Relaxed structures from a DFT study of Si on an inner site of N in free-standing monolayer MoSi2N4

They can include metastable forms and reference structures, such as a clean host or a free molecule. Learned potentials proposed many of the starting structures, and made any amorphous part.

A slab (Mo36N143Si73, net moment 1 μB), relaxed in HSE06:
252
Lattice="17.2989 0 0 -8.6494 14.9813 0 0 0 23" pbc="T T F"
N 1.435 0.836 7.52
N 4.323 0.832 7.503
N 7.203 0.832 7.504
N 10.083 0.831 7.496
N 12.964 0.831 7.483
N 15.856 0.837 7.509
N -0.004 3.328 7.509
N 2.881 3.329 7.507
N 5.763 3.329 7.507
N 8.644 3.33 7.504
N 11.526 3.331 7.495
N 14.41 3.333 7.496
N -1.445 5.836 7.483
N 1.44 5.829 7.495
N 4.323 5.826 7.506
N 7.205 5.827 7.507
N 10.087 5.828 7.504
N 12.969 5.831 7.495
N -2.886 8.331 7.496
N -0.002 8.328 7.498
N 2.882 8.324 7.502
N 5.765 8.324 7.507
N 8.647 8.325 7.507
N 11.53 8.327 7.503
N -4.327 10.824 7.504
N -1.444 10.823 7.5
N 1.439 10.821 7.501
N 4.323 10.82 7.502
N 7.207 10.821 7.506
N 10.09 10.823 7.507
N -5.767 13.318 7.503
N -2.886 13.318 7.505
N -0.004 13.317 7.501
N 2.878 13.316 7.498
N 5.763 13.317 7.495
N 8.649 13.319 7.507
Si -0.006 1.668 8.034
Si 2.88 1.664 8.005
Si 5.762 1.664 8.002
Si 8.644 1.665 7.998
Si 11.526 1.664 7.987
Si 14.407 1.664 7.988
Si -1.446 4.169 7.988
Si 1.436 4.163 8
Si 4.321 4.16 8.003
Si 7.204 4.162 8.003
Si 10.086 4.163 7.998
Si 12.969 4.165 7.989
Si -2.886 6.664 7.987
Si -0.003 6.662 7.988
Si 2.88 6.659 7.997
Si 5.764 6.659 8.003
Si 8.646 6.66 8.002
Si 11.529 6.662 7.998
Si -4.327 9.16 7.998
Si -1.444 9.159 7.995
Si 1.44 9.157 7.997
Si 4.323 9.156 8.001
Si 7.206 9.157 8.003
Si 10.089 9.159 8.003
Si -5.768 11.656 8.002
Si -2.885 11.654 8
Si -0.002 11.653 7.997
Si 2.881 11.653 7.997
Si 5.764 11.655 7.997
Si 8.649 11.656 8.003
Si -1.445 14.149 8
Si 1.437 14.149 7.995
Si -7.209 14.152 8.005
Si -4.327 14.15 8.003
Si 4.32 14.15 7.988
Si 7.204 14.153 8.001
N 14.376 1.639 9.715
N 2.897 1.65 9.737
N 5.767 1.662 9.738
N 8.644 1.664 9.734
N 11.516 1.662 9.723
N -1.44 4.209 9.715
N 1.435 4.172 9.729
N 4.324 4.159 9.738
N 7.204 4.162 9.738
N 10.083 4.163 9.733
N 12.961 4.169 9.723
N -2.89 6.674 9.723
N -0.001 6.667 9.725
N 2.883 6.661 9.732
N 5.764 6.659 9.739
N 8.646 6.661 9.737
N 11.527 6.664 9.733
N -4.327 9.16 9.734
N -1.442 9.161 9.73
N 1.442 9.157 9.732
N 4.324 9.156 9.736
N 7.207 9.157 9.739
N 10.089 9.158 9.738
N -5.764 11.652 9.738
N -2.882 11.653 9.735
N -0.001 11.652 9.733
N 2.881 11.651 9.732
N 5.764 11.651 9.732
N 8.652 11.654 9.738
N -7.188 14.144 9.737
N -4.322 14.147 9.739
N -1.442 14.148 9.735
N 1.437 14.147 9.73
N 4.317 14.145 9.725
N 7.195 14.149 9.729
N -0.009 1.67 9.769
Mo 14.402 0 10.95
Mo 12.95 2.497 10.947
Mo 15.798 2.531 10.95
Mo -2.896 5.015 10.947
Mo -0.007 5.005 10.95
Mo 8.648 -0.001 10.965
Mo 1.465 2.492 10.973
Mo 4.329 2.491 10.973
Mo 7.207 2.496 10.968
Mo 10.083 2.497 10.963
Mo 2.882 4.997 10.96
Mo 5.764 4.993 10.97
Mo 8.646 4.995 10.967
Mo 11.525 4.998 10.961
Mo -4.328 7.497 10.963
Mo -1.443 7.498 10.958
Mo 1.44 7.494 10.961
Mo 4.323 7.492 10.968
Mo 7.205 7.492 10.969
Mo 10.088 7.493 10.967
Mo -5.766 9.989 10.968
Mo -2.883 9.989 10.965
Mo 0 9.989 10.963
Mo 2.882 9.988 10.965
Mo 5.764 9.989 10.968
Mo 8.649 9.99 10.97
Mo -7.201 12.483 10.973
Mo -4.321 12.483 10.969
Mo -1.44 12.484 10.966
Mo 1.44 12.484 10.963
Mo 4.322 12.484 10.962
Mo 7.204 12.483 10.96
Mo -8.633 14.963 10.973
Mo -5.76 14.978 10.975
Mo -2.88 14.979 10.969
Mo 2.876 14.979 10.959
N 2.892 1.656 12.212
N 5.771 1.661 12.201
N 8.649 1.663 12.198
N 11.526 1.663 12.192
N 14.368 1.667 12.17
N -1.467 4.202 12.17
N 1.445 4.168 12.174
N 4.32 4.161 12.201
N 7.206 4.161 12.2
N 10.088 4.162 12.195
N 12.969 4.165 12.185
N -2.884 6.665 12.192
N -0.002 6.66 12.189
N 2.879 6.657 12.197
N 5.763 6.659 12.2
N 8.647 6.659 12.199
N 11.531 6.66 12.195
N -4.323 9.156 12.198
N -1.44 9.156 12.195
N 1.441 9.155 12.195
N 4.322 9.157 12.199
N 7.206 9.157 12.2
N 10.091 9.157 12.2
N -5.761 11.65 12.201
N -2.879 11.65 12.199
N 0.002 11.651 12.196
N 2.883 11.653 12.195
N 5.765 11.656 12.197
N 8.648 11.656 12.201
N -7.196 14.145 12.212
N -4.318 14.145 12.204
N -1.438 14.146 12.199
N 1.442 14.147 12.195
N 4.322 14.15 12.189
N 7.204 14.142 12.175
Si -0.159 1.755 12.837
Si 2.873 1.655 13.941
Si 5.768 1.66 13.935
Si 8.655 1.662 13.931
Si 11.542 1.663 13.925
Si 14.423 1.682 13.881
Si -1.453 4.146 13.881
Si 1.459 4.133 13.883
Si 4.329 4.157 13.933
Si 7.209 4.159 13.933
Si 10.092 4.16 13.928
Si 12.969 4.164 13.916
Si 0.003 6.646 13.919
Si 2.88 6.647 13.93
Si -2.877 6.65 13.925
Si 5.766 6.657 13.934
Si 8.65 6.658 13.933
Si 11.534 6.658 13.928
Si -1.436 9.149 13.928
Si -4.32 9.152 13.931
Si 1.444 9.15 13.928
Si 4.326 9.155 13.933
Si 7.209 9.156 13.934
Si 10.094 9.155 13.933
Si -2.877 11.648 13.933
Si 0.005 11.649 13.93
Si -5.761 11.653 13.935
Si 2.889 11.653 13.928
Si 5.775 11.66 13.93
Si 8.655 11.651 13.933
Si -4.319 14.146 13.937
Si -1.436 14.146 13.933
Si 1.449 14.147 13.928
Si 7.241 14.147 13.883
Si -7.204 14.162 13.941
Si 4.337 14.153 13.92
N 16.004 0.913 14.246
N 0.004 3.162 14.246
N 4.326 0.829 14.437
N 7.213 0.829 14.431
N 10.102 0.831 14.428
N 13.003 0.837 14.425
N 2.88 3.321 14.436
N 5.768 3.325 14.433
N 8.652 3.327 14.43
N 11.537 3.327 14.424
N 14.422 3.326 14.417
N -1.431 5.798 14.425
N 1.433 5.79 14.421
N 4.323 5.821 14.432
N 7.208 5.825 14.431
N 10.093 5.825 14.428
N 12.978 5.823 14.424
N -2.876 8.314 14.427
N 0.004 8.31 14.425
N 2.882 8.314 14.429
N 5.767 8.323 14.432
N 8.651 8.323 14.431
N 11.536 8.321 14.43
N -4.319 10.816 14.431
N -1.435 10.814 14.429
N 1.448 10.816 14.427
N 4.332 10.825 14.429
N 7.212 10.824 14.432
N 10.095 10.821 14.433
N -5.763 13.317 14.437
N -2.876 13.313 14.433
N 0.008 13.314 14.429
N 2.897 13.32 14.425
N 5.793 13.342 14.421
N 8.655 13.323 14.436
N 1.416 0.847 14.47
Si 0.058 1.631 15.517

A slab (Mo36N143Si73, charge +1, net moment 2 μB), relaxed in HSE06:
252
Lattice="17.2989 0 0 -8.6494 14.9813 0 0 0 23" pbc="T T F"
N 1.448 0.828 7.907
N 4.336 0.826 7.913
N 7.21 0.831 7.93
N 10.087 0.831 7.929
N 12.961 0.826 7.911
N 15.849 0.829 7.91
N -0.002 3.337 7.91
N 2.884 3.33 7.928
N 5.765 3.328 7.935
N 8.648 3.329 7.932
N 11.531 3.329 7.933
N 14.413 3.33 7.93
N -1.443 5.84 7.912
N 1.441 5.836 7.919
N 4.324 5.826 7.936
N 7.207 5.826 7.933
N 10.09 5.827 7.932
N 12.973 5.827 7.933
N -2.884 8.327 7.93
N 0.001 8.327 7.932
N 2.884 8.324 7.933
N 5.767 8.323 7.934
N 8.649 8.324 7.933
N 11.532 8.324 7.933
N -4.322 10.818 7.93
N -1.44 10.82 7.929
N 1.442 10.819 7.931
N 4.324 10.818 7.933
N 7.208 10.821 7.936
N 10.091 10.821 7.935
N -5.755 13.31 7.914
N -2.878 13.314 7.931
N 0 13.315 7.929
N 2.879 13.314 7.932
N 5.758 13.312 7.919
N 8.649 13.315 7.928
Si -0.001 1.665 8.391
Si 2.892 1.658 8.393
Si 5.77 1.662 8.418
Si 8.649 1.665 8.421
Si 11.528 1.663 8.417
Si 14.404 1.659 8.399
Si -1.443 4.174 8.4
Si 1.439 4.17 8.404
Si 4.325 4.161 8.426
Si 7.207 4.162 8.423
Si 10.09 4.162 8.422
Si 12.972 4.163 8.425
Si -2.884 6.663 8.417
Si -0.001 6.663 8.416
Si 2.882 6.66 8.421
Si 5.766 6.658 8.423
Si 8.649 6.659 8.422
Si 11.531 6.659 8.422
Si -4.325 9.155 8.421
Si -1.442 9.157 8.42
Si 1.442 9.157 8.421
Si 4.325 9.155 8.422
Si 7.208 9.155 8.423
Si 10.09 9.155 8.423
Si -5.763 11.65 8.418
Si -2.881 11.65 8.419
Si 0.001 11.651 8.42
Si 2.882 11.651 8.421
Si 5.764 11.652 8.421
Si 8.649 11.652 8.426
Si -7.198 14.144 8.393
Si -4.319 14.145 8.415
Si -1.439 14.148 8.419
Si 1.44 14.148 8.42
Si 4.32 14.147 8.416
Si 7.2 14.147 8.404
N 2.932 1.64 10.131
N 14.356 1.624 10.134
N 0.001 1.664 10.118
N -1.437 4.231 10.134
N 1.443 4.196 10.141
N -7.164 14.119 10.132
N 7.18 14.131 10.141
N 5.774 1.661 10.158
N 8.648 1.664 10.159
N 11.521 1.663 10.157
N 4.324 4.161 10.166
N 7.207 4.163 10.161
N 10.088 4.163 10.16
N 12.969 4.164 10.163
N -2.887 6.669 10.157
N 0 6.665 10.16
N 2.883 6.661 10.161
N 5.766 6.658 10.162
N 8.648 6.659 10.16
N 11.53 6.66 10.16
N -4.325 9.156 10.159
N -1.441 9.159 10.158
N 1.442 9.157 10.16
N 4.325 9.155 10.16
N 7.208 9.156 10.162
N 10.089 9.156 10.161
N -5.76 11.647 10.159
N -2.88 11.65 10.158
N 0.001 11.651 10.159
N 2.882 11.651 10.16
N 5.764 11.651 10.161
N 8.649 11.652 10.166
N -4.317 14.144 10.16
N -1.438 14.147 10.158
N 1.439 14.147 10.158
N 4.319 14.146 10.16
Mo 1.513 2.512 11.308
Mo 15.785 2.537 11.301
Mo 8.67 14.913 11.309
Mo 14.4 0.005 11.39
Mo 4.337 2.49 11.393
Mo 7.211 2.496 11.388
Mo 10.085 2.498 11.388
Mo 12.955 2.492 11.39
Mo -2.888 5.013 11.39
Mo -0.012 5.005 11.39
Mo 2.881 5 11.395
Mo 5.766 4.994 11.391
Mo 8.647 4.995 11.39
Mo 11.53 4.995 11.389
Mo -4.329 7.495 11.388
Mo -1.443 7.497 11.388
Mo 1.443 7.496 11.389
Mo 4.324 7.492 11.389
Mo 7.207 7.491 11.391
Mo 10.089 7.492 11.39
Mo -5.764 9.985 11.388
Mo -2.881 9.988 11.389
Mo 0 9.989 11.389
Mo 2.883 9.988 11.39
Mo 5.765 9.987 11.389
Mo 8.649 9.988 11.391
Mo -7.196 12.478 11.394
Mo -4.319 12.478 11.387
Mo -1.439 12.482 11.388
Mo 1.44 12.484 11.389
Mo 4.321 12.481 11.389
Mo 7.201 12.483 11.396
Mo -5.755 14.975 11.389
Mo -2.875 14.979 11.387
Mo 0 14.979 11.389
Mo 2.876 14.979 11.388
N 2.873 1.653 12.635
N 5.776 1.66 12.617
N 8.649 1.664 12.618
N 11.521 1.662 12.619
N 14.404 1.658 12.635
N 1.428 4.14 12.631
N -1.442 4.174 12.635
N 4.323 4.16 12.619
N 7.207 4.161 12.619
N 10.089 4.162 12.619
N 12.971 4.163 12.617
N -2.887 6.669 12.619
N -0.002 6.663 12.616
N 2.884 6.664 12.618
N 5.765 6.658 12.619
N 8.648 6.659 12.62
N 11.53 6.66 12.619
N -4.325 9.156 12.618
N -1.441 9.158 12.619
N 1.442 9.157 12.619
N 4.324 9.155 12.619
N 7.208 9.156 12.619
N 10.091 9.156 12.619
N -5.758 11.646 12.618
N -2.88 11.65 12.619
N 5.762 11.649 12.618
N 0 11.652 12.619
N 2.882 11.651 12.619
N 8.65 11.655 12.619
N -4.319 14.145 12.615
N -1.438 14.147 12.619
N 1.439 14.147 12.619
N 4.319 14.148 12.616
N -7.204 14.164 12.635
N 7.219 14.172 12.632
Si -0.072 1.713 12.83
Si 2.888 1.657 14.392
Si 5.774 1.663 14.354
Si 8.649 1.665 14.356
Si 11.524 1.664 14.354
Si 14.406 1.661 14.388
Si -1.444 4.171 14.388
Si 1.441 4.168 14.388
Si 4.326 4.161 14.356
Si 7.208 4.162 14.356
Si 10.09 4.162 14.356
Si 12.971 4.163 14.353
Si -2.887 6.666 14.354
Si -0.001 6.666 14.355
Si 2.886 6.664 14.354
Si 5.767 6.658 14.357
Si 8.649 6.658 14.357
Si 11.531 6.659 14.356
Si -4.325 9.155 14.356
Si -1.442 9.157 14.357
Si 1.442 9.157 14.356
Si 4.325 9.155 14.356
Si 7.208 9.154 14.357
Si 10.091 9.154 14.356
Si -5.762 11.646 14.354
Si -2.88 11.65 14.356
Si 5.763 11.646 14.354
Si 0.001 11.652 14.357
Si 2.882 11.65 14.356
Si 8.65 11.651 14.356
Si -7.199 14.148 14.393
Si -4.316 14.144 14.354
Si -1.438 14.147 14.356
Si 1.439 14.148 14.357
Si 4.317 14.146 14.355
Si 7.202 14.146 14.388
N 4.338 0.827 14.844
N 7.211 0.83 14.847
N 10.087 0.831 14.848
N 12.959 0.828 14.848
N 5.766 3.327 14.845
N 8.649 3.329 14.847
N 11.532 3.328 14.845
N -1.445 5.841 14.848
N 1.444 5.837 14.842
N 4.324 5.825 14.846
N 7.207 5.826 14.848
N 10.091 5.826 14.848
N 12.974 5.827 14.845
N -2.884 8.327 14.848
N 0 8.327 14.846
N 2.884 8.325 14.847
N 5.767 8.323 14.847
N 8.649 8.323 14.848
N 11.532 8.323 14.847
N -4.322 10.818 14.847
N -1.44 10.82 14.848
N 1.441 10.82 14.848
N 4.323 10.818 14.847
N 7.208 10.821 14.846
N 10.092 10.821 14.846
N -5.755 13.307 14.844
N -2.879 13.314 14.846
N 0 13.315 14.848
N 2.88 13.314 14.846
N 5.758 13.309 14.842
N 2.882 3.327 14.86
N 14.415 3.329 14.861
N 8.651 13.318 14.861
Si 0.007 1.66 14.956
N 1.516 0.789 15.093
N 15.787 0.79 15.082
N 0.001 3.41 15.081

A slab (Mo36N143Si73, charge -1), relaxed in HSE06:
252
Lattice="17.2989 0 0 -8.6494 14.9813 0 0 0 23" pbc="T T F"
N 1.439 0.834 7.532
N 4.329 0.83 7.504
N 7.21 0.831 7.512
N 10.089 0.831 7.513
N 12.97 0.83 7.507
N 15.86 0.834 7.534
N 0 3.326 7.532
N 2.883 3.329 7.52
N 5.767 3.329 7.515
N 8.65 3.329 7.517
N 11.532 3.329 7.516
N 14.416 3.329 7.522
N -1.442 5.831 7.505
N 1.441 5.831 7.504
N 4.325 5.827 7.515
N 7.208 5.826 7.518
N 10.091 5.826 7.518
N 12.974 5.827 7.516
N -2.883 8.325 7.513
N 0 8.327 7.512
N 2.883 8.326 7.512
N 5.766 8.323 7.517
N 8.649 8.323 7.518
N 11.533 8.323 7.517
N -4.323 10.819 7.513
N -1.441 10.82 7.513
N 1.441 10.821 7.513
N 4.323 10.819 7.513
N 7.207 10.82 7.516
N 10.091 10.82 7.516
N -5.762 13.314 7.505
N -2.88 13.315 7.512
N 0 13.316 7.513
N 2.88 13.315 7.513
N 5.762 13.315 7.507
N 8.649 13.317 7.522
Si 2.885 1.661 8.026
Si 5.766 1.662 8.014
Si 8.65 1.663 8.018
Si 11.533 1.662 8.016
Si 14.415 1.661 8.029
Si -1.439 4.164 8.027
Si 1.439 4.165 8.026
Si 4.322 4.16 8.019
Si 7.207 4.16 8.02
Si 10.092 4.16 8.02
Si 12.977 4.16 8.021
Si -2.881 6.659 8.015
Si 0 6.659 8.013
Si 2.88 6.659 8.014
Si 5.765 6.658 8.02
Si 8.649 6.658 8.021
Si 11.534 6.658 8.02
Si -4.324 9.156 8.018
Si -1.441 9.156 8.016
Si 1.441 9.156 8.016
Si 4.323 9.156 8.018
Si 7.207 9.157 8.02
Si 10.091 9.157 8.02
Si -5.765 11.654 8.015
Si -2.882 11.652 8.016
Si 0 11.652 8.017
Si 2.882 11.652 8.017
Si 5.764 11.654 8.016
Si 8.649 11.655 8.021
Si -7.205 14.15 8.027
Si -4.324 14.149 8.013
Si -1.441 14.148 8.016
Si 1.441 14.148 8.017
Si 4.324 14.149 8.015
Si 7.204 14.15 8.029
Si 0 1.665 8.07
N 2.915 1.638 9.746
N 5.776 1.661 9.746
N 11.523 1.661 9.748
N -1.434 4.2 9.748
N 1.434 4.203 9.746
N 4.329 4.164 9.749
N -2.885 6.668 9.747
N 0 6.671 9.746
N 2.885 6.669 9.746
N -1.441 9.16 9.749
N 1.441 9.16 9.749
N -5.759 11.645 9.747
N 5.758 11.646 9.748
N -2.879 11.65 9.749
N 0 11.652 9.749
N 2.879 11.65 9.749
N -7.171 14.136 9.748
N -4.314 14.143 9.746
N -1.438 14.146 9.749
N 1.438 14.146 9.749
N 4.314 14.143 9.748
N 14.386 1.638 9.75
N 0.001 1.665 9.797
N 8.649 1.663 9.75
N 7.209 4.161 9.752
N 10.089 4.161 9.752
N 12.97 4.163 9.751
N 5.767 6.66 9.752
N 8.649 6.658 9.753
N 11.532 6.66 9.752
N -4.324 9.156 9.75
N 4.323 9.156 9.75
N 7.207 9.154 9.752
N 10.091 9.154 9.752
N 8.649 11.648 9.751
N 7.17 14.137 9.75
Mo 1.483 2.521 10.988
Mo 4.339 2.492 10.976
Mo 7.211 2.495 10.982
Mo 10.088 2.495 10.983
Mo 12.961 2.492 10.979
Mo 15.819 2.52 10.992
Mo -2.886 5.008 10.977
Mo 0 5.011 10.978
Mo 2.886 5.008 10.976
Mo 5.768 4.995 10.982
Mo 8.649 4.994 10.984
Mo 11.531 4.994 10.983
Mo -4.325 7.494 10.983
Mo -1.442 7.498 10.981
Mo 1.441 7.498 10.98
Mo 4.325 7.494 10.982
Mo 7.207 7.491 10.984
Mo 10.091 7.491 10.984
Mo -5.764 9.986 10.983
Mo -2.882 9.988 10.982
Mo 0 9.99 10.982
Mo 2.881 9.989 10.982
Mo 5.763 9.986 10.983
Mo 8.649 9.986 10.983
Mo -7.197 12.475 10.977
Mo -4.318 12.481 10.981
Mo -1.44 12.483 10.982
Mo 1.439 12.483 10.982
Mo 4.318 12.481 10.982
Mo 7.197 12.476 10.979
Mo 8.65 14.937 10.992
Mo -5.751 14.973 10.978
Mo -2.877 14.977 10.98
Mo 0 14.979 10.982
Mo 2.876 14.977 10.982
Mo 5.752 14.973 10.981
N 2.918 1.661 12.204
N 5.772 1.661 12.214
N 8.649 1.662 12.215
N 11.525 1.661 12.214
N 14.382 1.661 12.208
N -1.455 4.194 12.205
N 1.456 4.194 12.204
N 4.326 4.162 12.21
N 7.208 4.161 12.214
N 10.09 4.161 12.214
N 12.973 4.162 12.211
N -2.883 6.666 12.214
N 0 6.669 12.213
N 2.883 6.666 12.213
N 5.766 6.659 12.214
N 8.649 6.658 12.215
N 11.533 6.659 12.214
N -4.323 9.156 12.215
N -1.441 9.159 12.215
N 1.44 9.159 12.215
N 4.322 9.156 12.215
N 7.206 9.155 12.214
N 10.092 9.155 12.214
N -5.76 11.648 12.214
N 5.759 11.648 12.215
N -2.88 11.651 12.215
N -0.001 11.652 12.215
N 2.879 11.651 12.215
N 8.649 11.651 12.211
N -7.187 14.121 12.205
N -4.316 14.144 12.214
N -1.439 14.146 12.215
N 1.438 14.146 12.215
N 4.315 14.144 12.215
N 7.188 14.122 12.208
Si 0.012 1.672 12.737
Si 2.86 1.673 13.918
Si 5.756 1.662 13.945
Si 8.648 1.662 13.947
Si 11.54 1.662 13.946
Si 14.437 1.671 13.924
Si -1.44 4.137 13.918
Si 1.438 4.137 13.918
Si 4.322 4.16 13.94
Si 7.206 4.159 13.945
Si 10.092 4.159 13.945
Si 12.976 4.16 13.941
Si -0.001 6.649 13.944
Si -2.877 6.651 13.945
Si 2.875 6.651 13.945
Si 5.763 6.658 13.945
Si 8.649 6.658 13.946
Si 11.534 6.658 13.945
Si -4.324 9.156 13.947
Si -1.441 9.153 13.947
Si 1.439 9.153 13.947
Si 4.322 9.155 13.947
Si 7.206 9.157 13.946
Si 10.091 9.157 13.946
Si -5.77 11.662 13.946
Si -2.885 11.654 13.947
Si -0.001 11.652 13.947
Si 2.883 11.653 13.947
Si 5.768 11.661 13.946
Si 8.648 11.655 13.941
Si -1.445 14.148 13.947
Si 1.442 14.148 13.947
Si -7.228 14.163 13.918
Si -4.333 14.153 13.944
Si 4.33 14.152 13.946
Si 7.224 14.164 13.924
N 4.304 0.836 14.449
N 1.344 0.888 14.354
N 15.939 0.88 14.379
N -0.001 3.217 14.353
N 2.877 3.326 14.447
N 5.762 3.328 14.448
N 8.649 3.328 14.45
N 11.535 3.328 14.448
N 14.42 3.326 14.449
N -1.436 5.806 14.449
N 1.435 5.807 14.449
N 4.321 5.824 14.448
N 7.206 5.825 14.449
N 10.091 5.825 14.449
N 12.976 5.824 14.448
N 5.765 8.323 14.45
N 8.649 8.324 14.449
N 11.533 8.323 14.45
N 7.207 10.823 14.448
N 10.09 10.823 14.448
N -5.781 13.331 14.449
N 8.649 13.323 14.449
N 7.202 0.832 14.45
N 10.093 0.832 14.45
N 12.989 0.835 14.45
N -2.882 8.319 14.45
N -0.001 8.318 14.45
N 2.88 8.319 14.45
N -4.328 10.823 14.45
N -1.443 10.819 14.451
N 1.441 10.819 14.451
N 4.325 10.822 14.45
N -2.888 13.319 14.451
N -0.001 13.317 14.451
N 2.885 13.318 14.451
N 5.776 13.329 14.45
Si -0.006 1.661 15.496
